Relaxed structures: Pmmn Cu3Sn(001) on I4/mmm MoSi2(001)

3 cells of Cu3Sn(001) on 7 of MoSi2(001), with [1-10] along [120]; the film is strained by +3.9% and −1.8% in the plane and −1.2% along its normal. The learned potential PET-MAD placed the film on the substrate, for up to three pairs of terminations. DFT then relaxed up to 6 Å on each side of the interface, with the rest of the substrate held and the rest of the film rigid, and the same atoms of each slab alone.

The interface (54 Cu, 21 Mo, 42 Si and 18 Sn atoms), relaxed in r2SCAN+rVV10:
135
Lattice="3.1979 6.3958 0 -9.5937 3.1979 0 0 0 38.4" pbc="T T F"
Si -1.597 1.596 6.96
Si -7.992 4.794 6.96
Si -4.794 4.794 6.96
Si -1.597 4.794 6.96
Si 1.601 4.794 6.96
Si -4.794 7.992 6.96
Si -1.597 7.992 6.96
Mo -6.396 3.196 8.199
Mo -3.198 3.196 8.199
Mo 0 3.196 8.199
Mo -6.396 6.394 8.199
Mo -3.198 6.394 8.199
Mo 0 6.394 8.199
Mo 3.198 6.394 8.199
Si -1.598 1.598 9.455
Si -7.994 4.795 9.455
Si -4.796 4.795 9.455
Si -1.599 4.795 9.455
Si 1.599 4.796 9.455
Si -4.796 7.993 9.455
Si -1.599 7.993 9.455
Si 0 0 10.759
Si -6.396 3.198 10.759
Si -3.198 3.198 10.759
Si 0 3.198 10.759
Si -6.396 6.396 10.759
Si -3.198 6.396 10.759
Si 0 6.396 10.759
Mo -4.797 1.599 12.03
Mo -1.599 1.599 12.03
Mo -7.995 4.797 12.03
Mo -4.797 4.797 12.03
Mo -1.599 4.797 12.03
Mo 1.599 4.797 12.03
Mo -4.797 7.995 12.03
Si -0.006 0.011 13.318
Si -6.399 3.204 13.31
Si -3.194 3.194 13.338
Si -0.002 3.201 13.339
Si -6.399 6.399 13.329
Si -3.19 6.387 13.318
Si 0.001 6.39 13.331
Si -4.794 4.791 14.646
Si -4.799 8.001 14.602
Si -1.594 7.987 14.632
Si -1.595 1.612 14.683
Si -7.99 4.829 14.656
Si -1.604 4.769 14.687
Si 1.588 4.801 14.671
Mo -9.575 3.217 15.877
Mo -6.379 3.203 15.866
Mo -3.223 6.378 15.892
Mo -0.024 6.393 15.927
Mo -3.206 3.159 16
Mo 0.012 3.213 16.011
Mo -6.385 6.432 15.964
Si -1.695 7.896 17.131
Si -4.743 8.068 17.057
Si -7.909 4.76 17.2
Si -4.811 4.768 17.182
Si 1.587 4.985 17.234
Si -1.535 1.459 17.268
Si -1.685 4.874 17.283
Cu -6.516 2.785 18.62
Cu -9.178 3.262 18.587
Cu -0.392 6.303 18.797
Cu -3.177 6.663 18.75
Sn 0.082 3.281 18.964
Sn -6.038 6.866 18.99
Sn -3.542 2.636 19.056
Cu -4.947 4.671 19.548
Cu -7.512 4.748 19.631
Cu 1.73 5.276 19.684
Cu -1.441 1.335 19.76
Cu -2.073 4.68 19.79
Cu -2.604 8.31 20.797
Cu -5.142 8.948 20.845
Cu -4.454 6.537 21.097
Cu -0.29 7.343 21.184
Cu 0.024 4.691 21.288
Cu 0.542 2.036 21.375
Cu -3.95 3.727 21.484
Cu -7.046 6.978 21.637
Cu -1.707 2.87 21.953
Sn -6.492 4.341 22.052
Sn -2.228 5.748 22.14
Sn 2.058 6.468 22.098
Sn -4.918 7.679 23.448
Sn -3.87 2.278 23.594
Sn 0.428 3.399 23.625
Cu -8.638 3.906 23.79
Cu -4.375 5.016 23.78
Cu -0.102 6.054 23.785
Cu -1.444 1.526 24.462
Cu -6.267 3.12 24.463
Cu -2.003 4.186 24.463
Cu 2.261 5.252 24.463
Cu -6.774 5.79 24.462
Cu -2.51 6.856 24.462
Cu 0.662 2.053 25.939
Cu -4.109 3.658 25.939
Cu 0.155 4.724 25.939
Cu -4.667 6.317 25.939
Cu -0.403 7.383 25.939
Cu -5.175 8.988 25.939
Cu -1.724 2.856 26.646
Cu -7.054 7.12 26.646
Cu -2.79 8.186 26.646
Sn -6.52 4.456 26.796
Sn -2.256 5.522 26.796
Sn 2.008 6.588 26.796
Sn -3.855 2.323 28.3
Sn 0.409 3.389 28.3
Sn -4.921 7.653 28.3
Cu -8.654 3.924 28.492
Cu -4.39 4.99 28.492
Cu -0.126 6.056 28.492
Cu -1.431 1.489 29.121
Cu -6.282 3.158 29.122
Cu -2.018 4.224 29.122
Cu 2.246 5.29 29.122
Cu -6.761 5.753 29.121
Cu -2.497 6.819 29.121
Cu 0.676 2.069 30.647
Cu -4.119 3.643 30.645
Cu 0.144 4.709 30.645
Cu -4.654 6.333 30.647
Cu -0.39 7.399 30.647
Cu -5.185 8.973 30.645
Cu -1.723 2.856 31.164
Cu -7.053 7.119 31.164
Cu -2.789 8.185 31.164
Sn -6.519 4.458 31.547
Sn -2.256 5.524 31.547
Sn 2.008 6.59 31.547

The strained slab of Pmmn Cu3Sn(001) alone (54 Cu and 18 Sn atoms), relaxed in r2SCAN+rVV10:
72
Lattice="3.1979 6.3958 0 -9.5937 3.1979 0 0 0 25.92" pbc="T T F"
Sn -3.846 2.347 6.54
Sn 0.417 3.413 6.54
Sn -4.912 7.677 6.54
Cu -8.643 3.946 6.996
Cu -4.379 5.012 6.996
Cu -0.115 6.078 6.996
Cu -1.446 1.585 7.526
Cu -6.246 3.11 7.526
Cu -1.982 4.176 7.526
Cu 2.282 5.242 7.526
Cu -6.776 5.849 7.526
Cu -2.513 6.915 7.526
Cu 0.661 2.143 8.998
Cu -4.091 3.617 8.998
Cu 0.173 4.683 8.998
Cu -4.668 6.407 8.998
Cu -0.405 7.473 8.998
Cu -5.157 8.947 8.998
Cu -1.715 2.88 9.732
Cu -7.044 7.144 9.732
Cu -2.781 8.21 9.732
Sn -6.511 4.479 9.816
Sn -2.248 5.545 9.816
Sn 2.016 6.611 9.816
Sn -3.847 2.347 11.377
Sn 0.417 3.413 11.377
Sn -4.912 7.677 11.377
Cu -8.644 3.946 11.484
Cu -4.38 5.012 11.484
Cu -0.116 6.078 11.484
Cu -1.435 1.551 12.205
Cu -6.258 3.145 12.206
Cu -1.994 4.211 12.206
Cu 2.27 5.276 12.206
Cu -6.765 5.815 12.205
Cu -2.501 6.881 12.205
Cu 0.671 2.078 13.682
Cu -4.1 3.682 13.682
Cu 0.164 4.748 13.682
Cu -4.659 6.342 13.682
Cu -0.395 7.408 13.682
Cu -5.166 9.012 13.682
Cu -1.715 2.881 14.389
Cu -7.045 7.144 14.389
Cu -2.781 8.21 14.389
Sn -6.511 4.48 14.54
Sn -2.247 5.546 14.54
Sn 2.017 6.612 14.54
Sn -3.846 2.348 16.044
Sn 0.417 3.414 16.044
Sn -4.912 7.678 16.044
Cu -8.645 3.949 16.235
Cu -4.381 5.014 16.235
Cu -0.118 6.08 16.235
Cu -1.423 1.513 16.864
Cu -6.273 3.183 16.865
Cu -2.01 4.249 16.865
Cu 2.254 5.315 16.865
Cu -6.752 5.777 16.864
Cu -2.489 6.843 16.864
Cu 0.684 2.093 18.39
Cu -4.111 3.668 18.388
Cu 0.153 4.734 18.388
Cu -4.646 6.357 18.39
Cu -0.382 7.423 18.39
Cu -5.176 8.998 18.388
Cu -1.714 2.88 18.907
Cu -7.044 7.144 18.907
Cu -2.78 8.21 18.907
Sn -6.511 4.483 19.29
Sn -2.247 5.548 19.29
Sn 2.017 6.614 19.29
